Relaxed structures: P213 ZrOS(100) on Pm-3m BaSnO3(100)

1 cell of ZrOS(100) on 2 of BaSnO3(100), with [001] along [011]; the film is strained by +2.2% and +2.2% in the plane and −2.1% along its normal. The learned potential PET-MAD placed the film on the substrate, for up to three pairs of terminations. DFT then relaxed up to 6 Å on each side of the interface, with the rest of the substrate held and the rest of the film rigid, and the same atoms of each slab alone.

The interface (10 Ba, 44 O, 14 S, 10 Sn and 14 Zr atoms), relaxed in r2SCAN+rVV10:
92
Lattice="4.1233 4.1233 0 -4.1233 4.1233 0 0 0 51.84" pbc="T T F"
O 2.059 2.06 6.598
O 2.059 6.183 6.598
Ba -4.122 4.122 6.722
Ba 0.001 4.122 6.722
Sn -2.063 6.183 8.637
Sn 2.061 6.183 8.637
O 0 2.06 8.658
O -2.061 4.122 8.658
O 2.062 4.122 8.658
O 0 6.183 8.658
O -2.063 2.062 10.707
O 2.061 2.062 10.707
Ba -0.003 4.12 10.736
Ba 4.121 4.12 10.736
Sn -2.062 2.062 12.771
O 0 2.062 12.771
Sn 2.062 2.062 12.771
O -2.062 4.123 12.771
O 2.062 4.123 12.771
O 0 6.185 12.771
Ba 0 0 14.832
O -2.062 2.062 14.832
O 2.062 2.062 14.832
Ba 0 4.123 14.832
Sn -2.062 2.062 16.894
O 0 2.062 16.894
Sn 2.062 2.062 16.894
O -2.062 4.123 16.894
O 2.062 4.123 16.894
O 0 6.185 16.894
Ba 0 0 18.956
O -2.062 2.062 18.956
O 2.062 2.062 18.956
Ba 0 4.123 18.956
O 0.001 2.099 20.934
Sn -2.058 2.076 21.02
O -2.103 4.124 20.964
Sn -2.066 6.176 21.018
O 2.089 4.124 21.059
O -0.001 6.172 21.061
Ba -0.03 0.073 23.022
Ba 0.002 4.106 23.034
O -1.889 2.14 23.095
O -2.197 6.042 23.095
O 0.032 6.41 24.664
O 1.699 4.093 25.03
Sn -1.888 6.151 25.143
Sn 1.985 6.146 25.156
O 0.03 1.993 25.334
O -1.503 4.099 25.465
Zr 0.205 3.442 26.907
O 2.195 2.659 27.09
S 1.091 5.848 27.462
S 0.113 1.377 28.428
O -1.149 4.063 28.369
Zr -1.359 6.039 28.901
Zr -1.826 2.55 29.71
O 0.191 6.851 30.081
S 1.604 4.015 30.194
S -1.867 4.68 31.169
O -0.599 1.962 31.276
Zr 3.763 4.017 31.653
Zr 0.27 3.409 32.48
O 2.322 3.214 32.947
S 0.901 6.052 33.006
S 0.252 1.276 33.949
O -1.036 3.98 34.01
Zr -1.233 6.031 34.475
Zr -1.857 2.534 35.277
O 0.213 6.852 35.741
S 1.635 4.016 35.8
S -1.84 4.666 36.746
O -0.55 1.964 36.804
Zr 3.766 4.034 37.27
Zr 0.27 3.409 38.072
O 2.322 3.214 38.538
S 0.901 6.052 38.597
S 0.252 1.276 39.541
O -1.036 3.98 39.601
Zr -1.233 6.031 40.066
Zr -1.864 2.477 40.847
S 1.638 3.993 41.337
O 0.23 6.871 41.296
O -0.566 1.916 42.352
S -1.828 4.705 42.416
Zr 3.752 3.998 42.884
Zr 0.283 3.324 43.615
O 2.251 3.302 44.122
S 0.816 6.085 44.144
Zr -1.457 5.549 44.935
S 0.237 1.131 45.137
O -0.758 3.799 45.22

The strained slab of P213 ZrOS(100) alone (14 O, 14 S and 14 Zr atoms), relaxed in r2SCAN+rVV10:
42
Lattice="4.1233 4.1233 0 -4.1233 4.1233 0 0 0 32" pbc="T T F"
O 2.51 2.968 7.062
S 1.053 6.066 7.14
Zr 0.757 3.646 7.339
S 0.223 1.366 8.127
O -1.115 4.054 8.16
Zr -1.142 6.028 8.648
Zr -1.809 2.554 9.387
S 1.604 4.019 9.862
O 0.271 6.875 9.922
S -1.811 4.672 10.936
O -0.558 1.956 10.983
Zr 3.829 4.049 11.414
Zr 0.278 3.42 12.209
O 2.329 3.225 12.676
S 0.909 6.063 12.735
S 0.26 1.288 13.678
O -1.028 3.991 13.739
Zr -1.226 6.042 14.204
Zr -1.849 2.545 15.006
S 1.643 4.027 15.529
O 0.221 6.863 15.47
O -0.542 1.975 16.533
S -1.832 4.677 16.475
Zr 3.774 4.045 16.999
Zr 0.278 3.42 17.801
O 2.329 3.225 18.267
S 0.909 6.063 18.326
S 0.26 1.288 19.269
O -1.028 3.991 19.33
Zr -1.226 6.042 19.795
Zr -1.856 2.488 20.576
O 0.238 6.882 21.025
S 1.646 4.004 21.066
O -0.558 1.927 22.081
S -1.82 4.716 22.145
Zr 3.76 4.009 22.613
Zr 0.291 3.335 23.344
O 2.259 3.313 23.851
S 0.824 6.096 23.872
Zr -1.449 5.56 24.664
S 0.245 1.142 24.866
O -0.75 3.81 24.949

The interface (10 Ba, 44 O, 14 S, 10 Sn and 14 Zr atoms), relaxed in r2SCAN+rVV10:
92
Lattice="4.1233 4.1233 0 -4.1233 4.1233 0 0 0 51.84" pbc="T T F"
O -0.001 2.059 6.559
Sn 2.06 2.06 6.577
O -2.059 4.122 6.559
O 2.064 4.122 6.559
O -0.001 6.182 6.559
Sn 2.06 6.184 6.577
Ba -0.002 4.12 8.55
Ba -0.002 8.243 8.55
O -2.062 6.184 8.604
O 2.062 6.184 8.604
O 0.001 2.061 10.66
O -2.059 4.122 10.66
O 2.064 4.122 10.66
Sn -2.061 6.183 10.665
O 0.001 6.184 10.66
Sn 2.062 6.183 10.665
Ba 0 0 12.72
O -2.062 2.062 12.72
O 2.062 2.062 12.72
Ba 0 4.123 12.72
Sn -2.062 2.062 14.782
O 0 2.062 14.782
Sn 2.062 2.062 14.782
O -2.062 4.123 14.782
O 2.062 4.123 14.782
O 0 6.185 14.782
Ba 0 0 16.843
O -2.062 2.062 16.843
O 2.062 2.062 16.843
Ba 0 4.123 16.843
Sn -2.062 2.062 18.905
O 0 2.062 18.905
Sn 2.062 2.062 18.905
O -2.062 4.123 18.905
O 2.062 4.123 18.905
O 0 6.185 18.905
O 2.093 2.096 20.942
Ba 0.001 4.125 20.959
O 2.032 6.153 20.991
Ba 0.003 8.239 20.957
O 0.036 2.031 22.966
Sn -2.035 2.051 23.048
Sn 2.05 2.053 22.998
O -2.046 4.156 22.966
O 2.059 4.079 23.106
O -0.039 6.162 23.101
O -2.005 2.202 24.996
Ba -0.006 4.126 25.063
Ba 0.105 8.126 25.052
O 1.887 1.999 25.312
Zr 2.068 2.095 27.325
O -0.19 5.644 27.328
S 2.461 4.56 27.508
S -2.492 3.994 28.324
O 0.322 2.611 28.392
Zr 0.282 4.591 28.967
Zr -0.335 1.095 29.692
O 1.735 5.415 30.208
S -1.026 6.67 30.216
S -0.342 3.203 31.217
O -3.194 4.615 31.258
Zr 1.147 6.699 31.717
Zr 1.759 1.941 32.515
S 2.39 4.583 33.041
O -0.313 5.869 32.982
O 0.454 2.511 34.045
S -2.382 3.931 33.984
Zr 0.256 4.563 34.51
Zr -0.368 1.066 35.312
O 1.702 5.384 35.776
S -0.999 6.671 35.835
S -0.351 3.198 36.781
O -3.184 4.619 36.839
Zr 1.132 6.689 37.304
Zr 1.759 1.941 38.106
S 2.39 4.583 38.632
O -0.313 5.869 38.573
O 0.454 2.511 39.636
S -2.382 3.931 39.575
Zr 0.256 4.563 40.101
Zr -0.375 1.009 40.882
O 1.719 5.403 41.331
S -0.996 6.648 41.371
O -3.2 4.571 42.387
S -0.339 3.237 42.451
Zr 1.118 6.653 42.919
Zr 1.772 1.855 43.649
S 2.305 4.617 44.178
O -0.383 5.957 44.156
Zr 0.032 4.081 44.97
S -2.397 3.786 45.172
O 0.731 2.33 45.255

The interface (10 Ba, 44 O, 14 S, 10 Sn and 14 Zr atoms), relaxed in r2SCAN+rVV10:
92
Lattice="4.1233 4.1233 0 -4.1233 4.1233 0 0 0 53.76" pbc="T T F"
O 2.059 2.06 7.393
O 2.059 6.183 7.393
Ba -4.122 4.122 7.517
Ba 0.001 4.122 7.517
Sn -2.063 6.183 9.432
Sn 2.061 6.183 9.432
O 0 2.06 9.453
O -2.061 4.122 9.453
O 2.062 4.122 9.453
O 0 6.183 9.453
O -2.063 2.062 11.502
O 2.061 2.062 11.502
Ba -0.003 4.12 11.531
Ba 4.121 4.12 11.531
Sn -2.062 2.062 13.566
O 0 2.062 13.566
Sn 2.062 2.062 13.566
O -2.062 4.123 13.566
O 2.062 4.123 13.566
O 0 6.185 13.566
Ba 0 0 15.627
O -2.062 2.062 15.627
O 2.062 2.062 15.627
Ba 0 4.123 15.627
Sn -2.062 2.062 17.689
O 0 2.062 17.689
Sn 2.062 2.062 17.689
O -2.062 4.123 17.689
O 2.062 4.123 17.689
O 0 6.185 17.689
Ba 0 0 19.751
O -2.062 2.062 19.751
O 2.062 2.062 19.751
Ba 0 4.123 19.751
O -2.059 4.123 21.696
Sn -2.055 2.077 21.81
O -0.001 2.054 21.755
Sn -2.069 6.167 21.816
O -0.001 6.189 21.839
O 2.059 4.122 21.898
Ba -4.108 4.115 23.834
Ba -0.011 4.118 23.827
O -1.974 2.308 23.876
O -2.165 5.949 23.893
O 2.059 4.13 25.45
O -0.002 6.137 25.598
Sn 2.083 2.172 25.924
Sn 2.055 6.064 25.897
O -0.02 2.132 26.024
O -2.219 4.158 26.57
O 1.52 5.956 27.945
S 2.77 3.102 28.197
Zr -2.873 3.831 28.427
Zr 0.874 4.488 29.259
O -1.217 4.529 29.493
S 0.148 1.815 29.641
S 0.829 6.588 30.71
O 2.074 3.932 30.822
Zr -1.759 5.971 31.036
Zr -1.112 1.244 31.999
O 0.942 1.045 32.376
S -0.524 3.879 32.462
S 2.968 3.227 33.418
O 1.681 5.93 33.479
Zr -2.64 3.858 33.944
Zr 0.859 4.484 34.746
O -1.194 4.679 35.211
S 0.228 1.843 35.269
S 0.876 6.616 36.216
O 2.166 3.914 36.273
Zr -1.764 5.984 36.739
Zr -1.137 1.236 37.541
O 0.914 1.041 38.007
S -0.506 3.879 38.066
S 2.968 3.227 39.01
O 1.681 5.93 39.07
Zr -2.64 3.858 39.535
Zr 0.859 4.484 40.337
O -1.194 4.679 40.802
S 0.228 1.843 40.86
S 0.884 6.588 41.829
O 2.175 3.94 41.903
Zr -1.76 6.026 42.275
Zr -1.14 1.202 43.266
O 0.963 0.981 43.495
S -0.527 3.782 43.489
S 3.029 3.137 44.637
O 1.613 5.849 44.84
Zr -2.612 3.892 45.081
Zr 0.673 4.047 45.611
O -1.091 4.36 46.309
S 0.363 1.671 46.379

The strained slab of P213 ZrOS(100) alone (14 O, 14 S and 14 Zr atoms), relaxed in r2SCAN+rVV10:
42
Lattice="4.1233 4.1233 0 -4.1233 4.1233 0 0 0 32" pbc="T T F"
S 2.8 3.329 6.802
O 1.331 5.996 6.819
Zr -3.07 3.647 7.495
Zr 0.894 4.493 8.066
O -1.278 4.597 8.296
S 0.126 1.881 8.502
S 0.781 6.583 9.64
O 2.098 3.936 9.651
Zr -1.801 5.958 9.873
Zr -1.108 1.228 10.857
O 0.931 1.03 11.232
S -0.539 3.87 11.312
S 2.962 3.21 12.277
O 1.674 5.914 12.338
Zr -2.647 3.842 12.803
Zr 0.852 4.468 13.605
S 0.222 1.826 14.128
O -1.2 4.663 14.069
O 2.16 3.898 15.132
S 0.87 6.6 15.074
Zr -1.77 5.968 15.598
Zr -1.144 1.22 16.4
O 0.908 1.025 16.866
S -0.512 3.862 16.925
S 2.962 3.21 17.868
O 1.674 5.914 17.929
Zr -2.647 3.842 18.394
Zr 0.852 4.468 19.196
S 0.222 1.826 19.719
O -1.2 4.663 19.66
S 0.878 6.571 20.687
O 2.169 3.923 20.762
Zr -1.767 6.01 21.134
Zr -1.146 1.185 22.125
S -0.534 3.765 22.348
O 0.956 0.965 22.354
S 3.023 3.121 23.496
O 1.606 5.833 23.699
Zr -2.619 3.876 23.94
Zr 0.667 4.031 24.469
S 0.357 1.655 25.238
O -1.098 4.343 25.168
